Relaxed structures from a DFT study of a Si vacancy near the interface of SiO2 on Si0.75Ge0.25(110) strained to Si

They can include metastable forms and reference structures, such as a clean host or a free molecule. Learned potentials proposed many of the starting structures, and made any amorphous part.

A periodic cell (Ge24H6O73Si127, charge -2), relaxed in HSE06:
230
Lattice="10.8886 0 0 0 11.5491 0 -0.1192 0.8476 31.2664" pbc="T T T"
Si 1.571 4.098 0.602
Si 1.558 0.33 0.698
Si 8.103 2.17 0.654
Si 7.997 6.076 0.687
Si 2.978 2.216 0.845
Si 2.979 5.994 0.77
Si 1.597 7.898 0.774
Si 2.83 9.912 0.815
Si 6.721 0.287 0.931
Si 6.789 4.091 0.93
Si 6.748 8.043 0.898
Si 8.095 9.956 0.875
Si 0.022 4.076 2.438
Si 10.873 0.392 2.489
Si 9.543 6.015 2.495
Si 9.421 2.243 2.579
Ge 0.029 7.967 2.595
Si 9.58 9.965 2.664
Si 4.172 5.933 2.81
Ge 5.398 7.974 2.835
Si 4.104 9.973 2.795
Si 5.543 0.3 2.945
Si 4.15 2.165 2.855
Ge 5.654 4 3.003
Si 1.194 0.315 4.52
Si 1.247 4.165 4.489
Si 8.229 6.037 4.525
Ge 2.613 2.221 4.646
Si 2.676 6.02 4.605
Si 1.338 7.952 4.612
Ge 8.157 9.898 4.615
Si 6.834 7.925 4.689
Ge 2.629 9.945 4.654
Si 7.015 0.434 4.814
Si 7.172 3.976 4.893
Ge 8.792 2.21 5.997
Si 10.597 0.407 6.343
Ge 10.672 4.015 6.404
Si 4.076 6.032 6.5
Si 9.541 6.112 6.463
Si -0.01 8.009 6.546
Si 5.448 0.221 6.554
Ge 4.09 2.202 6.586
Si 5.494 4.15 6.559
Si 5.401 7.975 6.565
Si 4.04 9.906 6.582
Si 9.509 9.907 6.561
Ge 1.184 0.356 8.333
Si 8.046 2.199 8.36
Si 1.229 4.093 8.379
Ge 2.652 6.032 8.431
Ge 8.095 6.068 8.385
Si 6.731 0.273 8.502
Si 2.642 2.243 8.482
Si 6.723 4.113 8.524
Si 1.314 8.014 8.473
Si 6.722 8.019 8.508
Si 2.628 9.938 8.458
Si 8.112 9.918 8.47
Si 9.421 2.202 10.297
Si 10.797 0.298 10.377
Si 3.944 2.213 10.43
Si 10.832 4.083 10.353
Si 4.007 6.098 10.398
Ge 9.502 6.068 10.367
Si -0.028 8.029 10.411
Si 5.353 8.011 10.431
Si 3.947 9.896 10.427
Si 9.474 9.914 10.382
Ge 5.342 11.824 10.439
Ge 5.348 4.145 10.46
Si 8.083 2.208 12.251
Si 1.265 4.108 12.308
Ge 2.619 6.079 12.326
Ge 8.079 6.068 12.346
Si 1.292 11.82 12.305
Si 2.629 2.198 12.366
Si 6.728 4.103 12.397
Si 1.254 8.036 12.388
Si 6.679 8.011 12.393
Si 2.654 9.914 12.391
Ge 8.113 9.911 12.351
Si 6.725 11.851 12.382
Ge 9.474 2.229 14.191
Si 4.01 2.179 14.274
Si 5.381 4.078 14.314
Si -0.036 4.166 14.26
Ge 4.054 6.075 14.304
Si 9.479 6.076 14.273
Si 10.811 7.991 14.331
Si 9.434 9.873 14.345
Ge -0.029 11.789 14.302
Si 5.38 11.837 14.307
Si 5.382 8.046 14.367
Si 3.987 9.933 14.358
Si 1.417 4.109 16.124
Si 2.739 2.176 16.232
Ge 8.172 2.201 16.226
Si 6.705 4.094 16.24
Si 2.693 6.042 16.249
Ge 8.039 6.063 16.171
Si 8.038 9.915 16.239
Si 6.719 11.836 16.238
Ge 1.264 7.98 16.338
Si 2.673 9.932 16.348
Si 1.313 11.857 16.296
Si 6.647 8.028 16.368
Si 9.481 5.94 18.027
Si 9.639 2.333 18.138
Si 0.163 4.203 18.05
Si 9.375 9.982 18.143
Si 4.082 2.183 18.179
Si 5.42 4.105 18.206
Si 4.007 5.984 18.186
Si 10.622 7.979 18.227
Si -0.062 11.819 18.225
Si 5.422 11.8 18.194
Si 5.252 7.948 18.355
Si 3.965 9.98 18.351
O 8.568 5.499 19.336
H 3.168 2.18 19.36
O 8.603 2.75 19.355
O 1.015 4.344 19.477
O 8.501 10.135 19.541
O 6.386 11.728 19.534
O 6.36 4.098 19.572
O 3.099 5.952 19.56
O 0.823 11.596 19.6
O 3.096 10.289 19.733
O 6.06 7.688 19.794
Si 7.938 4.121 19.906
Si 1.892 5.333 20.419
Si 7.398 10.872 20.449
Si 0.257 7.928 20.5
Si 1.741 10.66 20.551
O 1.005 6.56 20.98
O 1.05 9.263 20.964
H 9.837 7.956 21.177
Si 6.106 8.193 21.323
O 6.645 9.716 21.295
O 8.256 4.119 21.466
O 8.057 11.903 21.505
O 2.469 4.518 21.682
O 1.93 11.466 21.93
O 4.638 8.222 22.018
O 6.994 7.222 22.291
O 3.061 2.102 22.565
O 4.928 3.965 22.564
Si 3.333 3.685 22.737
Si 8.71 4.597 22.917
Si 7.691 0.832 23.004
O 6.603 2.014 23.008
O 9.181 6.151 22.982
Si 2.061 0.972 23.142
O 9.941 3.705 23.43
Si 8.118 7.274 23.481
O 0.688 1.679 23.627
Si 6.071 3.418 23.587
Si 4.469 8.34 23.625
O 8.433 8.869 23.63
O 9.023 1.269 23.776
O 7.348 4.393 23.789
O 7.015 11.157 23.778
O 3.247 9.303 23.995
Si 10.198 2.29 24.179
O 4.123 6.872 24.228
O 2.935 4.033 24.275
O 5.856 8.905 24.255
Si 7.257 9.708 24.404
O 2.682 11.78 24.442
O 0.835 10.059 24.884
O 5.346 3.276 25.031
H 0.411 9.217 25.049
Si 2.431 10.277 24.999
O 7.894 6.863 25.051
Si 3.902 3.787 25.565
O 10.132 2.552 25.777
Si 3.624 6.699 25.766
O 2.025 6.956 25.873
O 7.663 9.918 25.946
O 10.331 7.194 26.172
O 9.134 4.907 26.337
O 4.015 5.226 26.301
Si 8.856 6.498 26.314
O 3.302 2.661 26.529
O 2.958 10.05 26.514
H 6.774 12.234 26.545
O 4.394 7.84 26.591
Si 9.505 3.461 26.97
Si 0.847 7.046 26.979
Si 6.869 10.855 27.023
O 5.404 10.237 27.192
Si 4.141 9.271 27.308
O 8.164 2.833 27.621
O 8.165 7.042 27.658
O 1.443 1.295 27.832
O 0.909 5.769 27.924
O 1.094 8.317 27.923
Si 2.713 2.274 27.979
O 10.539 3.597 28.204
O 7.608 10.794 28.446
O 9.962 11.986 28.62
O 2.234 3.646 28.687
O 9.81 9.393 28.841
O 3.814 1.503 28.874
Si 0.851 4.461 28.854
O 7.399 4.962 28.924
O 3.923 8.894 28.861
Si 7.493 3.365 29.01
Si 7.454 6.555 29.032
Si 0.636 12.11 29.026
O 5.976 2.84 29.091
O 5.952 7.155 29.089
Si 0.496 9.171 29.149
O 1.23 10.611 29.172
Si 9.03 10.773 29.173
Si 4.824 8.005 29.892
Si 4.855 2.094 29.975
O 8.375 2.915 30.282
O 8.332 6.979 30.328
O 0.784 1.329 30.432
O 0.648 4.851 30.396
O 0.699 8.49 30.586
O 3.842 7.012 30.699
O 8.877 10.895 30.756
O 5.564 0.97 30.882
O 4.015 3.093 30.917
O 5.594 9.019 30.873
H 3.639 10.753 30.927
H 5.602 5.02 31.165

A periodic cell (Ge24H6O73Si127, charge -3, net moment 1 μB), relaxed in HSE06:
230
Lattice="10.8886 0 0 0 11.5491 0 -0.1192 0.8476 31.2664" pbc="T T T"
Si 1.55 4.101 0.616
Si 1.538 0.331 0.711
Si 8.081 2.173 0.679
Si 7.987 6.074 0.696
Si 2.954 2.217 0.849
Si 2.937 6.014 0.762
Si 1.547 7.902 0.761
Si 2.794 9.903 0.808
Si 6.698 0.284 0.935
Si 6.762 4.098 0.927
Si 6.743 8.044 0.906
Si 8.085 9.961 0.883
Si 10.866 0.389 2.517
Si 0.009 4.075 2.461
Si 9.524 6.01 2.513
Si 9.41 2.239 2.605
Ge 0.008 7.966 2.607
Si 9.564 9.97 2.678
Si 4.13 2.172 2.85
Si 4.129 5.964 2.792
Ge 5.394 7.981 2.841
Si 4.074 9.96 2.78
Si 5.495 0.283 2.929
Ge 5.59 4.044 2.98
Si 1.245 4.167 4.511
Si 8.197 6.01 4.534
Si 1.193 0.308 4.553
Si 2.665 6.026 4.612
Si 1.326 7.953 4.622
Ge 8.135 9.94 4.628
Ge 2.609 2.218 4.652
Si 6.851 7.934 4.689
Ge 2.626 9.942 4.658
Si 6.982 0.488 4.764
Si 7.115 3.944 4.836
Ge 8.842 2.195 5.906
Si 10.637 0.415 6.409
Ge 10.691 3.987 6.439
Si 5.458 0.223 6.534
Si 5.493 4.154 6.54
Si 4.077 6.032 6.506
Si 9.547 6.082 6.454
Si 10.857 8.001 6.549
Ge 4.096 2.202 6.588
Si 5.41 7.972 6.561
Si 4.054 9.904 6.582
Si 9.522 9.922 6.56
Si 8.111 2.191 8.309
Ge 1.237 0.319 8.352
Si 1.26 4.098 8.388
Ge 2.664 6.038 8.444
Ge 8.102 6.059 8.375
Si 6.761 0.287 8.475
Si 2.657 2.234 8.49
Si 6.754 4.088 8.492
Si 1.318 8.009 8.47
Si 6.737 8.015 8.505
Si 2.665 9.913 8.474
Si 8.122 9.918 8.463
Si 9.432 2.194 10.283
Si 10.847 4.075 10.35
Si 10.819 0.294 10.376
Si 3.969 2.208 10.427
Ge 5.379 4.136 10.437
Si 4.04 6.096 10.395
Ge 9.517 6.061 10.358
Si -0.019 8.026 10.411
Si 5.389 8.002 10.443
Si 3.985 9.879 10.434
Si 9.489 9.914 10.377
Ge 5.37 11.819 10.42
Si 8.108 2.202 12.244
Si 1.281 4.102 12.303
Ge 2.639 6.072 12.317
Ge 8.105 6.059 12.346
Si 1.311 11.815 12.303
Si 2.649 2.194 12.361
Si 6.749 4.097 12.385
Si 1.273 8.032 12.382
Si 6.711 8.003 12.401
Si 2.675 9.909 12.388
Ge 8.133 9.91 12.352
Si 6.744 11.849 12.372
Ge 9.492 2.225 14.191
Si 4.028 2.176 14.271
Si 5.4 4.074 14.303
Si -0.014 4.16 14.261
Ge 4.071 6.071 14.299
Si 9.501 6.069 14.274
Si 10.831 7.986 14.327
Si 9.456 9.871 14.345
Ge -0.008 11.787 14.303
Si 5.398 11.834 14.3
Si 5.401 8.041 14.367
Si 4.006 9.929 14.356
Si 1.437 4.104 16.125
Si 2.758 2.172 16.231
Ge 8.188 2.197 16.228
Si 6.722 4.091 16.232
Si 2.713 6.039 16.247
Ge 8.056 6.06 16.171
Si 8.056 9.912 16.239
Si 6.734 11.832 16.234
Ge 1.283 7.977 16.335
Si 2.691 9.93 16.348
Si 1.331 11.854 16.298
Si 6.663 8.025 16.37
Si 0.178 4.2 18.046
Si 9.497 5.938 18.027
Si 9.653 2.332 18.139
Si 9.389 9.982 18.144
Si 4.101 2.182 18.177
Si 5.439 4.104 18.197
Si 4.024 5.98 18.183
Si 10.637 7.979 18.223
Si -0.046 11.819 18.223
Si 5.437 11.796 18.19
Si 5.265 7.947 18.355
Si 3.977 9.98 18.352
O 8.595 5.499 19.346
H 3.193 2.181 19.363
O 8.63 2.75 19.371
O 1.024 4.343 19.479
O 8.52 10.134 19.549
O 6.399 11.725 19.535
O 6.38 4.097 19.565
O 3.119 5.941 19.562
O 0.833 11.598 19.605
O 3.109 10.292 19.74
O 6.065 7.684 19.802
Si 7.956 4.121 19.907
Si 1.903 5.332 20.414
Si 7.409 10.869 20.449
Si 0.269 7.928 20.493
Si 1.75 10.661 20.551
O 1.023 6.564 20.976
O 1.06 9.264 20.965
H 9.853 7.95 21.18
Si 6.109 8.195 21.326
O 6.656 9.715 21.298
O 8.25 4.122 21.474
O 8.06 11.903 21.511
O 2.47 4.519 21.684
O 1.931 11.465 21.936
O 4.641 8.229 22.024
O 6.992 7.222 22.299
O 3.055 2.103 22.573
O 4.926 3.962 22.569
Si 3.329 3.686 22.741
Si 8.705 4.595 22.925
Si 7.687 0.828 23.008
O 6.597 2.01 23.016
O 9.176 6.149 22.994
Si 2.055 0.972 23.147
O 9.936 3.702 23.436
Si 8.113 7.273 23.491
O 0.68 1.678 23.633
Si 6.065 3.414 23.595
Si 4.467 8.343 23.63
O 8.432 8.867 23.642
O 9.016 1.266 23.785
O 7.343 4.387 23.797
O 7.01 11.152 23.777
O 3.248 9.31 23.999
Si 10.191 2.289 24.189
O 4.111 6.876 24.229
O 2.929 4.038 24.277
O 5.854 8.902 24.263
Si 7.254 9.707 24.413
O 2.674 11.782 24.448
O 0.829 10.056 24.874
O 5.335 3.274 25.036
Si 2.423 10.278 25.003
O 7.877 6.86 25.057
H 0.402 9.225 25.079
Si 3.891 3.789 25.571
O 10.119 2.553 25.785
Si 3.611 6.703 25.768
O 2.012 6.957 25.877
O 7.658 9.928 25.953
O 10.317 7.186 26.167
O 9.115 4.903 26.339
O 4.008 5.23 26.301
Si 8.84 6.495 26.322
O 3.282 2.667 26.53
O 2.941 10.049 26.518
H 6.752 12.243 26.522
O 4.381 7.845 26.588
Si 9.486 3.46 26.981
Si 0.83 7.047 26.983
Si 6.851 10.871 27.019
O 5.388 10.246 27.171
Si 4.131 9.275 27.311
O 8.148 2.829 27.629
O 8.151 7.047 27.661
O 1.423 1.306 27.837
O 0.892 5.773 27.929
O 1.065 8.326 27.915
Si 2.696 2.281 27.986
O 10.524 3.602 28.208
O 7.578 10.829 28.446
O 9.937 12.007 28.619
O 2.219 3.656 28.686
O 9.774 9.416 28.805
O 3.801 1.507 28.869
Si 0.834 4.467 28.865
O 7.392 4.965 28.906
O 3.92 8.902 28.861
Si 7.473 3.368 29.02
Si 7.44 6.556 29.038
Si 0.611 12.121 29.033
O 5.951 2.856 29.083
O 5.936 7.155 29.086
Si 0.454 9.183 29.138
O 1.198 10.617 29.156
Si 9.003 10.794 29.171
Si 4.813 8.006 29.9
Si 4.839 2.099 29.977
O 8.346 2.919 30.293
O 8.32 6.979 30.328
O 0.759 1.332 30.439
O 0.624 4.854 30.403
O 0.632 8.503 30.573
O 3.816 7.021 30.693
O 8.863 10.895 30.753
O 5.563 0.972 30.863
O 3.993 3.09 30.917
O 5.591 9.017 30.872
H 3.602 10.745 30.917
H 5.62 5.024 31.115

A periodic cell (Ge24H6O73Si127), relaxed in HSE06:
230
Lattice="10.8886 0 0 0 11.5491 0 -0.1192 0.8476 31.2664" pbc="T T T"
Si 7.962 2.303 0.645
Si 1.541 4.179 0.562
Si 7.97 6.163 0.624
Si 1.433 0.454 0.739
Si 2.912 6.112 0.709
Si 1.562 8.019 0.737
Si 2.923 2.283 0.841
Si 6.654 4.232 0.796
Si 8.075 10.023 0.846
Si 6.702 0.348 0.932
Si 6.71 8.122 0.862
Si 2.773 10.054 0.873
Si 0.019 4.216 2.421
Si 9.529 6.136 2.435
Si 10.749 0.498 2.609
Si 9.325 2.477 2.586
Ge 0.041 8.06 2.587
Si 9.54 10.027 2.662
Si 4.11 2.223 2.835
Ge 5.46 4.166 2.811
Si 4.053 6.086 2.753
Ge 5.392 8.054 2.818
Si 4.137 10.078 2.82
Si 5.6 0.433 2.991
Si 8.234 6.054 4.441
Si 7.127 3.984 4.467
Si 1.244 4.149 4.465
Si 1.203 0.304 4.557
Si 2.656 6.024 4.613
Si 1.332 7.962 4.615
Ge 2.616 2.211 4.652
Si 6.816 7.943 4.679
Ge 2.653 9.944 4.662
Ge 8.208 9.897 4.653
Si 7.067 0.452 4.946
Ge 9.05 1.879 6.295
Ge 10.645 3.938 6.352
Si 5.628 4.019 6.41
Si 4.152 5.93 6.437
Si 9.486 6.018 6.427
Si 10.772 0.188 6.488
Si 0.001 7.885 6.547
Si 5.462 0.196 6.634
Ge 4.107 2.171 6.579
Si 5.421 7.911 6.566
Si 9.532 9.779 6.61
Si 4.075 9.852 6.585
Si 1.217 3.971 8.37
Si 6.768 4.024 8.45
Ge 2.697 5.895 8.378
Ge 8.109 5.995 8.388
Ge 1.302 11.773 8.441
Si 8.072 2.085 8.484
Si 2.684 2.166 8.496
Si 1.362 7.897 8.452
Si 6.729 7.937 8.518
Si 2.702 9.813 8.493
Si 8.129 9.825 8.506
Si 6.743 11.726 8.576
Si 3.974 2.142 10.447
Si 9.475 2.11 10.376
Si -0.036 4.008 10.367
Ge 5.394 4.054 10.416
Si 4.023 5.989 10.379
Ge 9.527 5.992 10.365
Si 0.022 7.936 10.404
Si 5.375 7.904 10.446
Si 9.513 9.82 10.399
Si 10.84 11.75 10.426
Si 3.985 9.786 10.469
Ge 5.347 11.736 10.491
Si 8.11 2.13 12.298
Si 1.291 4.038 12.319
Ge 2.652 5.998 12.326
Si 1.328 11.742 12.343
Si 2.652 2.13 12.378
Si 6.761 4.032 12.375
Ge 8.113 5.994 12.351
Si 6.705 7.925 12.403
Si 1.283 7.953 12.394
Si 2.678 9.831 12.418
Ge 8.14 9.827 12.364
Si 6.756 11.771 12.409
Ge 9.501 2.166 14.23
Si 4.04 2.121 14.278
Si 5.409 4.019 14.298
Si -0.012 4.104 14.27
Ge 4.083 6.013 14.305
Si 9.506 6.012 14.28
Si -0.05 7.924 14.338
Ge -0.008 11.725 14.326
Si 5.4 11.773 14.323
Si 5.409 7.982 14.376
Si 9.461 9.806 14.358
Si 4.014 9.866 14.378
Si 1.443 4.058 16.128
Si 2.763 2.127 16.234
Si 6.724 4.047 16.234
Si 2.716 5.992 16.246
Ge 8.06 6.013 16.172
Si 8.058 9.866 16.247
Si 6.739 11.785 16.247
Ge 8.186 2.153 16.254
Ge 1.287 7.929 16.346
Si 1.341 11.806 16.307
Si 6.672 7.977 16.375
Si 2.694 9.88 16.362
Si 9.506 5.908 18.027
Si 0.184 4.169 18.053
Si 4.099 2.145 18.183
Si 9.662 2.301 18.158
Si 5.434 4.067 18.206
Si 4.03 5.95 18.186
Si 10.64 7.949 18.232
Si 9.394 9.952 18.153
Si -0.042 11.787 18.232
Si 5.438 11.764 18.2
Si 5.269 7.915 18.36
Si 3.982 9.946 18.368
O 8.583 5.47 19.323
H 3.176 2.14 19.355
O 8.637 2.723 19.377
O 1.035 4.32 19.473
O 3.103 5.94 19.542
O 8.524 10.121 19.546
O 6.413 11.714 19.525
O 6.385 4.057 19.558
O 0.846 11.569 19.598
O 3.112 10.262 19.744
O 6.078 7.667 19.793
Si 7.959 4.096 19.912
Si 1.903 5.319 20.414
Si 0.272 7.913 20.508
Si 7.418 10.863 20.454
Si 1.758 10.643 20.564
O 1.014 6.543 20.975
O 1.064 9.247 20.975
H 9.844 7.943 21.169
Si 6.111 8.188 21.319
O 6.656 9.709 21.288
O 8.264 4.122 21.471
O 8.066 11.903 21.505
O 2.487 4.517 21.675
O 1.935 11.468 21.933
O 4.64 8.223 22.005
O 6.994 7.22 22.29
O 3.068 2.109 22.561
O 4.941 3.974 22.567
Si 3.347 3.689 22.735
Si 8.72 4.607 22.92
Si 7.698 0.842 23.002
O 6.609 2.025 23.013
O 9.188 6.164 22.984
Si 2.064 0.986 23.138
O 9.954 3.722 23.438
Si 8.119 7.284 23.473
O 0.694 1.694 23.634
Si 6.082 3.43 23.592
Si 4.467 8.355 23.609
O 8.433 8.878 23.631
O 9.029 1.281 23.775
O 7.361 4.402 23.795
O 7.019 11.168 23.774
O 3.24 9.315 23.971
Si 10.201 2.303 24.178
O 4.12 6.895 24.232
O 5.849 8.922 24.246
O 2.942 4.049 24.27
Si 7.252 9.719 24.398
O 2.684 11.799 24.441
O 0.823 10.068 24.848
H 0.42 9.2 24.851
O 5.355 3.304 25.041
O 7.878 6.874 25.041
Si 2.417 10.291 24.965
Si 3.908 3.821 25.558
O 10.113 2.57 25.782
Si 3.622 6.733 25.767
O 2.024 7.011 25.882
O 7.641 9.937 25.949
O 10.321 7.229 26.158
O 4.004 5.258 26.304
Si 8.848 6.531 26.294
O 9.123 4.94 26.351
H 6.748 0.727 26.485
O 3.303 2.705 26.538
O 2.927 10.07 26.49
O 4.393 7.87 26.603
Si 9.5 3.493 26.964
Si 0.833 7.107 26.968
Si 6.838 10.905 26.987
O 5.375 10.293 27.184
Si 4.119 9.316 27.279
O 8.151 7.098 27.632
O 8.166 2.881 27.662
O 1.424 1.38 27.867
O 0.894 5.837 27.93
O 1.058 8.374 27.931
Si 2.708 2.342 27.982
O 10.541 3.636 28.198
O 7.561 10.891 28.43
O 9.922 12.081 28.618
O 2.237 3.715 28.703
Si 0.843 4.518 28.829
O 3.885 8.969 28.845
O 9.764 9.481 28.806
O 3.804 1.567 28.889
O 7.351 5.035 28.92
Si 7.493 3.444 29.025
Si 7.437 6.63 28.995
Si 0.593 12.192 29.032
O 5.947 7.256 29.098
Si 0.447 9.259 29.118
Si 8.986 10.86 29.139
O 5.996 2.877 29.17
O 1.188 10.694 29.169
Si 4.788 8.09 29.865
Si 4.828 2.146 29.997
O 8.384 3.063 30.335
O 8.332 7.05 30.291
O 0.615 4.899 30.383
O 0.702 1.386 30.467
O 0.621 8.621 30.588
O 3.809 7.083 30.673
O 8.848 10.97 30.736
O 5.498 1.021 30.944
O 3.977 3.144 30.94
H 5.562 5.153 30.949
O 5.517 9.108 30.882
H 3.514 11 30.937

A periodic cell (Ge24H6O73Si127, charge +1, net moment 1 μB), relaxed in HSE06:
230
Lattice="10.8886 0 0 0 11.5491 0 -0.1192 0.8476 31.2664" pbc="T T T"
Si 1.572 4.091 0.526
Si 1.562 0.295 0.624
Si 8 2.146 0.563
Si 7.986 6.054 0.64
Si 2.984 5.979 0.729
Si 1.566 7.857 0.711
Si 2.797 9.86 0.727
Si 6.69 0.211 0.83
Si 2.957 2.197 0.777
Si 8.089 9.904 0.81
Si 6.75 4.091 0.898
Si 6.728 8.009 0.859
Si 9.641 2.204 2.241
Si 0.071 4.139 2.421
Si 0.045 0.283 2.477
Si 9.512 6.008 2.471
Ge 0.041 7.933 2.576
Si 9.571 9.915 2.601
Si 4.013 9.875 2.744
Si 5.373 0.259 2.751
Si 4.082 2.186 2.816
Si 4.169 5.916 2.785
Ge 5.412 7.946 2.818
Ge 5.646 3.97 2.986
Si 1.196 0.308 4.536
Si 1.274 4.17 4.482
Si 8.244 5.969 4.529
Ge 2.606 2.21 4.644
Si 2.7 6.026 4.6
Si 1.325 7.938 4.61
Ge 8.245 9.82 4.602
Si 6.808 7.863 4.701
Ge 2.62 9.932 4.657
Si 6.577 11.495 4.688
Si 7.121 3.914 4.922
Ge 9.083 2.388 6.281
Si 10.638 0.409 6.385
Ge 10.793 4.169 6.456
Si 4.082 6.037 6.508
Si 9.505 6.161 6.491
Ge 4.044 2.249 6.601
Si 5.498 4.146 6.605
Si -0.006 8.033 6.552
Si 5.417 7.972 6.594
Si 4.038 9.89 6.58
Si 9.502 9.935 6.6
Si 5.396 0.278 6.652
Ge 1.2 0.358 8.382
Ge 8.098 6.085 8.433
Si 6.777 0.292 8.534
Si 2.648 2.244 8.528
Si 8.065 2.246 8.467
Si 1.269 4.114 8.462
Ge 2.681 6.051 8.459
Si 1.322 8.023 8.483
Si 6.72 8.028 8.543
Si 2.644 9.943 8.487
Si 8.116 9.917 8.505
Si 6.717 4.141 8.576
Si 10.808 0.305 10.419
Si 9.451 2.219 10.382
Si 10.839 4.111 10.407
Si 4.014 6.118 10.437
Ge 9.512 6.092 10.408
Si -0.009 8.047 10.434
Si 9.485 9.925 10.414
Ge 5.36 0.297 10.462
Si 3.957 2.228 10.469
Ge 5.348 4.163 10.51
Si 5.361 8.026 10.466
Si 3.965 9.914 10.453
Si 8.09 2.222 12.309
Si 1.283 4.127 12.349
Si 1.304 11.831 12.343
Si 2.635 2.21 12.397
Si 6.742 4.12 12.434
Ge 2.629 6.098 12.364
Ge 8.088 6.086 12.383
Si 6.688 8.026 12.423
Si 1.268 8.054 12.413
Si 2.667 9.931 12.416
Ge 8.123 9.922 12.382
Si 6.741 11.862 12.408
Ge 9.487 2.242 14.238
Si 4.022 2.192 14.299
Si 5.387 4.093 14.344
Si -0.028 4.179 14.291
Ge 4.067 6.09 14.335
Si 9.493 6.092 14.302
Ge -0.022 11.802 14.335
Si 5.385 11.848 14.327
Si 10.823 8.007 14.356
Si 5.39 8.061 14.392
Si 3.997 9.945 14.383
Si 9.447 9.886 14.371
Si 1.427 4.12 16.147
Ge 8.046 6.074 16.192
Si 2.746 2.187 16.253
Ge 8.175 2.212 16.262
Si 6.713 4.107 16.266
Si 2.696 6.056 16.268
Si 8.046 9.929 16.257
Si 6.727 11.847 16.254
Si 1.323 11.868 16.322
Ge 1.272 7.992 16.364
Si 6.662 8.04 16.383
Si 2.678 9.943 16.366
Si 9.49 5.952 18.049
Si 0.169 4.213 18.073
Si 4.086 2.192 18.202
Si 9.649 2.342 18.171
Si 5.417 4.117 18.231
Si 4.013 6 18.203
Si 9.385 9.988 18.164
Si 5.425 11.811 18.211
Si 10.629 7.988 18.252
Si -0.056 11.826 18.253
Si 5.262 7.959 18.364
Si 3.977 9.987 18.365
O 8.563 5.509 19.339
H 3.158 2.183 19.369
O 8.601 2.762 19.368
O 1.03 4.355 19.483
O 8.501 10.134 19.546
O 6.403 11.741 19.532
O 6.36 4.108 19.586
O 3.09 5.987 19.558
O 0.839 11.598 19.612
O 3.101 10.283 19.736
O 6.079 7.7 19.787
Si 7.938 4.133 19.926
Si 1.901 5.346 20.432
Si 0.265 7.934 20.53
Si 7.403 10.88 20.46
Si 1.755 10.662 20.567
O 1.006 6.563 21
O 1.059 9.27 20.984
H 9.836 7.966 21.187
Si 6.111 8.203 21.32
O 6.641 9.729 21.298
O 8.259 4.135 21.48
O 8.068 11.909 21.508
O 2.499 4.523 21.673
O 1.961 11.47 21.937
O 4.638 8.223 22.003
O 7 7.229 22.282
O 3.095 2.109 22.568
O 4.953 3.981 22.575
Si 3.359 3.692 22.733
Si 8.724 4.604 22.931
Si 7.707 0.84 23.008
O 6.617 2.021 23.017
O 9.189 6.161 22.996
Si 2.092 0.983 23.144
O 9.964 3.717 23.43
Si 8.117 7.282 23.473
O 0.717 1.691 23.619
Si 6.089 3.422 23.599
Si 4.47 8.342 23.609
O 8.437 8.874 23.637
O 9.045 1.276 23.77
O 7.37 4.39 23.814
O 7.034 11.17 23.792
O 3.237 9.289 23.987
Si 10.223 2.294 24.158
O 4.144 6.872 24.22
O 5.849 8.921 24.244
O 2.944 4.048 24.267
Si 7.255 9.713 24.4
O 2.699 11.786 24.45
H 0.429 9.195 24.796
O 0.826 10.063 24.865
O 5.354 3.277 25.043
O 7.871 6.869 25.044
Si 2.422 10.277 24.974
Si 3.907 3.797 25.553
Si 3.631 6.696 25.747
O 10.158 2.551 25.766
O 2.028 6.953 25.84
O 7.635 9.906 25.957
O 10.325 7.185 26.148
O 9.122 4.905 26.321
O 4.014 5.229 26.307
Si 8.85 6.496 26.279
O 3.281 2.678 26.521
O 2.927 10.046 26.505
O 4.383 7.834 26.598
H 6.756 12.236 26.559
Si 9.5 3.458 26.927
Si 0.847 7.035 26.931
Si 6.835 10.849 27.014
O 5.369 10.248 27.212
Si 4.112 9.271 27.285
O 8.147 2.829 27.572
O 8.171 7.026 27.644
O 1.409 1.275 27.805
Si 2.675 2.264 27.941
O 0.915 5.753 27.884
O 1.092 8.289 27.909
O 10.496 3.593 28.203
O 7.563 10.775 28.457
O 9.929 11.965 28.589
O 2.194 3.606 28.714
Si 0.825 4.456 28.81
O 9.782 9.362 28.809
O 3.761 1.475 28.852
Si 7.46 3.355 28.936
O 7.365 4.95 28.943
O 3.893 8.89 28.853
O 5.945 2.826 29.038
Si 7.453 6.546 28.995
Si 0.602 12.084 28.983
O 5.961 7.163 29.093
Si 0.468 9.142 29.106
Si 9.005 10.744 29.125
O 1.193 10.588 29.186
Si 4.833 2.059 29.901
Si 4.804 7.999 29.851
O 8.317 2.879 30.236
O 8.336 6.953 30.31
O 0.734 1.304 30.408
O 0.614 4.866 30.366
O 0.65 8.448 30.556
O 3.844 6.983 30.675
O 8.892 10.866 30.729
O 5.561 0.916 30.787
O 4.044 3.041 30.918
O 5.541 9.001 30.883
H 3.654 10.713 30.884
H 5.533 5.005 31.17
